Relaxed structures from a DFT study of the aqueous oxidation of the Si-Si bond of Si(SiH3)2(OH)-SiH3 (a cluster model of silicon) by H2O2 with HF; 3 further explicit waters, its parts already together

They can include metastable forms and fragments. Learned potentials proposed many of the starting structures.

The reactants' complex (1 F, 19 H, 6 O and 4 Si atoms, singlet), relaxed in B3LYP-D4 in a continuum of water:
30
pbc="F F F"
O -0.157 0.286 0.134
Si -0.177 -0.276 1.73
Si -2.257 0.205 2.719
Si 0.148 -2.597 1.578
Si 1.571 0.719 2.953
O 1.687 0.11 -2.752
O 1.9 -0.551 -1.491
F -0.224 2.865 -0.444
O 1.126 2.698 -2.404
O -0.345 -1.238 -3.744
O -1.981 -0.905 -1.604
H -0.231 1.261 -0.018
H -3.361 -0.426 1.948
H -2.491 1.673 2.762
H -2.28 -0.323 4.109
H 0.135 -3.175 2.948
H -0.934 -3.229 0.778
H 1.455 -2.902 0.939
H 1.559 0.198 4.345
H 2.886 0.405 2.334
H 1.408 2.197 2.994
H 0.941 -0.423 -3.173
H 1.164 -0.206 -0.922
H 0.38 2.819 -1.298
H 1.348 1.733 -2.538
H 1.975 3.158 -2.297
H -0.999 -1.167 -3
H -0.164 -2.186 -3.838
H -2.704 -0.281 -1.766
H -1.377 -0.441 -0.982

The products' complex (1 F, 19 H, 6 O and 4 Si atoms, singlet), relaxed in B3LYP-D4 in a continuum of water:
30
pbc="F F F"
O -0.303 -1.373 0.672
Si -0.21 -1.006 -0.937
Si 1.91 -1.545 -1.805
Si -2.006 -2.111 -1.986
Si -1.523 1.75 -1.612
O -1.988 0.33 2.061
O -0.385 0.646 -1.111
F 3.187 0.792 1.509
O -0.405 2.513 2.431
O 1.428 2.091 0.557
O 1.946 -1.554 2.04
H 0.549 -1.443 1.201
H 2.951 -0.644 -1.244
H 2.264 -2.952 -1.483
H 1.892 -1.386 -3.284
H -2.18 -1.631 -3.382
H -1.711 -3.568 -2.019
H -3.276 -1.9 -1.241
H -1.704 2.753 -0.54
H -1.041 2.408 -2.847
H -2.797 1.041 -1.877
H 2.414 1.36 1.083
H -1.412 -0.339 1.623
H -0.94 3.295 2.226
H 2.472 -0.742 1.86
H -1.022 1.742 2.329
H 0.937 1.564 -0.106
H 0.751 2.288 1.271
H 2.495 -2.29 1.73
H -2.292 -0.091 2.879

An intermediate (1 F, 19 H, 6 O and 4 Si atoms, singlet), relaxed in B3LYP-D4 in a continuum of water:
30
pbc="F F F"
O -0.898 -0.721 0.934
Si -1.093 -0.04 -0.639
Si -2.623 -1.834 -1.378
Si -2.673 1.668 -0.985
Si 0.357 -0.514 -2.443
O 0.257 1.241 -0.076
O -0.079 2.001 1.119
F 2.642 1.12 -0.161
O 1.588 1.225 3.156
O 3.086 -1.457 0.487
O 1.252 -1.148 2.251
H -1.541 -1.406 1.173
H -3.63 -2.239 -0.341
H -1.937 -3.112 -1.753
H -3.428 -1.46 -2.582
H -3.17 1.571 -2.387
H -2.182 3.061 -0.783
H -3.859 1.485 -0.098
H 1.369 0.509 -2.827
H -0.509 -0.751 -3.633
H 1.087 -1.785 -2.175
H 1.6 1.163 -0.11
H -0.094 2.916 0.784
H 3.969 -1.615 0.857
H 2.494 1.555 3.047
H 1.06 1.661 2.445
H 2.005 -1.335 1.576
H 3.093 -0.527 0.164
H 1.457 -0.233 2.673
H 0.395 -0.999 1.706
